Relaxed point defects in Sc3IrO6 (R-3)

Each is one defect in a periodic cell, named by the atoms that it adds and removes. Nearby atoms may have rearranged, and its site needn't be the most stable one. Unless it was free, the lattice is the bulk crystal's, which may come from another functional.

Li in place of one Ir atom (Ir7LiO48Sc24, charge -2), loosely relaxed in r2SCAN:
80
Lattice="0 0 -10.3667 -8.8506 5.1099 -3.4556 8.8506 5.1099 -3.4556" pbc="T T T"
O 0.578 8.791 -15.922
Sc -1.375 8.501 -15.121
O 2.606 7.801 -14.534
O -1.093 8.669 -13.154
O -5.178 4.208 -13.12
O 3.649 4.199 -13.128
O -1.518 5.331 -12.457
O 7.321 5.327 -12.464
Sc -3.604 5.631 -12.494
Sc 5.228 5.628 -12.5
O 0.959 6.332 -12.493
Sc 2.23 8.056 -12.48
O 0.577 3.701 -12.447
Sc -1.365 3.397 -11.691
Sc -6.676 4.783 -11.663
Sc 2.174 4.807 -11.697
O -5.361 6.459 -11.742
O 3.476 6.461 -11.731
Sc -0.762 7.21 -11.71
O -2.893 7.446 -11.698
O 2.618 2.732 -11.07
O -3.392 4.049 -11.064
O 5.449 4.065 -11.081
O 0.798 8.498 -11.036
Ir -0.002 0.002 -10.367
O -1.057 3.638 -9.666
O -6.969 4.943 -9.694
O 1.808 4.963 -9.672
O -0.797 6.753 -9.656
Sc 0.802 8.17 -9.067
O 0.948 1.22 -9.011
Sc 2.258 2.88 -9.045
Sc -3.076 4.29 -9.04
Sc 5.861 4.262 -9.026
O -3.859 6.244 -9.002
O 4.999 6.226 -9.039
O 2.913 7.871 -8.988
Li -8.826 5.119 -8.649
Ir -0.001 5.112 -8.64
O -2.918 2.354 -8.292
O 3.856 3.98 -8.277
Sc -5.862 5.963 -8.253
O -0.952 9.004 -8.267
Sc -0.806 2.055 -8.211
O -5.003 4 -8.244
Sc 3.073 5.935 -8.24
Sc -2.261 7.344 -8.234
O 0.794 3.472 -7.624
O -1.81 5.261 -7.608
O 6.953 5.284 -7.58
O 1.054 6.585 -7.615
Ir -4.428 2.559 -6.912
Ir 4.423 2.557 -6.91
O -0.8 1.726 -6.244
O -5.453 6.159 -6.199
O 3.389 6.176 -6.215
O -2.622 7.493 -6.209
O 2.887 2.778 -5.58
Sc 0.756 3.017 -5.57
Sc -2.176 5.417 -5.584
Sc 6.671 5.442 -5.612
Sc 1.362 6.828 -5.59
O -3.48 3.764 -5.548
O 5.357 3.765 -5.534
Sc -2.232 2.166 -4.799
O -0.962 3.893 -4.785
Sc -5.231 4.596 -4.777
Sc 3.6 4.593 -4.785
O -7.325 4.898 -4.815
O 1.515 4.894 -4.822
O -0.579 6.524 -4.834
O -3.653 6.025 -4.152
O 5.173 6.017 -4.157
O 1.088 1.551 -4.128
Ir -0.002 5.113 -3.457
O -2.609 2.425 -2.744
Sc 1.371 1.723 -2.158
Ir -4.427 2.557 -1.729
Ir 4.424 2.557 -1.728
O -0.581 1.433 -1.357

Li in place of one Ir atom (Ir7LiO48Sc24), loosely relaxed in r2SCAN:
80
Lattice="0 0 -10.3667 -8.8506 5.1099 -3.4556 8.8506 5.1099 -3.4556" pbc="T T T"
O 0.59 8.736 -15.96
Sc -1.297 8.556 -15.163
O 2.64 7.79 -14.523
Ir -0.01 5.052 -13.766
Li -8.782 5.106 -13.658
O -5.166 4.214 -13.104
O 3.651 4.163 -13.113
O -1.038 8.729 -13.111
O 7.297 5.317 -12.49
Sc -3.648 5.646 -12.482
Sc 5.262 5.59 -12.488
Sc 2.257 7.955 -12.514
O 0.526 3.537 -12.398
O -1.527 5.348 -12.404
O 0.907 6.304 -12.419
Ir -4.432 2.562 -12.094
Ir 0.001 10.216 -12.099
Sc -6.748 4.796 -11.754
Sc -1.429 3.478 -11.697
Sc 2.148 4.749 -11.691
O 3.461 6.411 -11.712
O -5.372 6.461 -11.711
O -2.888 7.466 -11.695
Sc -0.794 7.226 -11.624
O 2.665 2.705 -11.073
O 5.46 4.003 -11.063
O -3.409 4.058 -11.057
O 0.804 8.595 -11.042
Ir 4.42 7.648 -10.381
Ir -4.427 7.663 -10.358
O -1.054 3.625 -9.685
O -7.067 4.918 -9.697
O 1.779 4.947 -9.672
O -0.786 6.981 -9.532
Sc 5.762 4.256 -9.075
O 0.969 1.251 -9.035
Sc 2.22 2.857 -9.048
Sc -3.065 4.224 -9.024
O -3.862 6.201 -9.025
O 4.984 6.227 -9.019
O 2.918 7.857 -9.013
Sc 0.902 8.315 -8.985
Ir -0.026 5.166 -8.65
O -0.805 9.623 -8.429
Sc -0.792 1.969 -8.293
O -2.906 2.325 -8.277
O -5.022 3.957 -8.288
Sc -5.829 5.912 -8.266
O 3.834 3.978 -8.248
Sc 3.03 5.929 -8.234
Sc -2.36 7.255 -8.217
O 7.003 5.282 -7.67
O 0.722 3.528 -7.633
O -1.837 5.262 -7.604
O 1.03 6.627 -7.618
O -5.421 6.164 -6.255
O -0.746 1.631 -6.244
O 3.396 6.156 -6.204
O -2.549 7.517 -6.21
Sc 6.422 5.508 -5.725
O 2.884 2.749 -5.569
Sc 0.798 3.056 -5.618
O -3.439 3.764 -5.603
Sc -2.137 5.438 -5.56
Sc 1.349 6.842 -5.574
O 5.369 3.748 -5.505
Ir -4.393 7.645 -5.196
Sc -2.237 2.225 -4.846
O -0.933 3.869 -4.795
Sc -5.177 4.586 -4.77
O 1.504 4.87 -4.77
Sc 3.57 4.575 -4.742
O -7.17 4.897 -4.725
O -0.559 6.506 -4.725
O 1.062 1.467 -4.154
O -3.621 6.006 -4.147
O 5.121 6.021 -4.141
O -2.589 2.449 -2.773
Sc 1.46 1.604 -2.115
O -0.573 0.93 -1.511
